Relaxed structures from a DFT study of a free-standing 1.79 nm thick (110) film of W (Im-3m); 8 atomic layers

They can include metastable forms, forms that only their symmetry keeps from distorting, and reference structures, such as a clean host or a free molecule. Many lattices were held, and may come from another functional.

A film (8 W atoms), relaxed in PBEsol:
8
Lattice="2.7477 0 0 -0.9159 2.5906 0 0 0 30.7" pbc="T T F"
W 0.916 1.295 7.643
W 0 0 9.788
W 0.916 1.295 12.017
W 0 0 14.238
W 0.916 1.295 16.462
W 0 0 18.683
W 0.916 1.295 20.912
W 0 0 23.057

A film (8 W atoms), relaxed in r2SCAN:
8
Lattice="2.7477 0 0 -0.9159 2.5906 0 0 0 30.7" pbc="T T F"
W 0.916 1.295 7.57
W 0 0 9.73
W 0.916 1.295 11.984
W 0 0 14.226
W 0.916 1.295 16.474
W 0 0 18.716
W 0.916 1.295 20.97
W 0 0 23.13
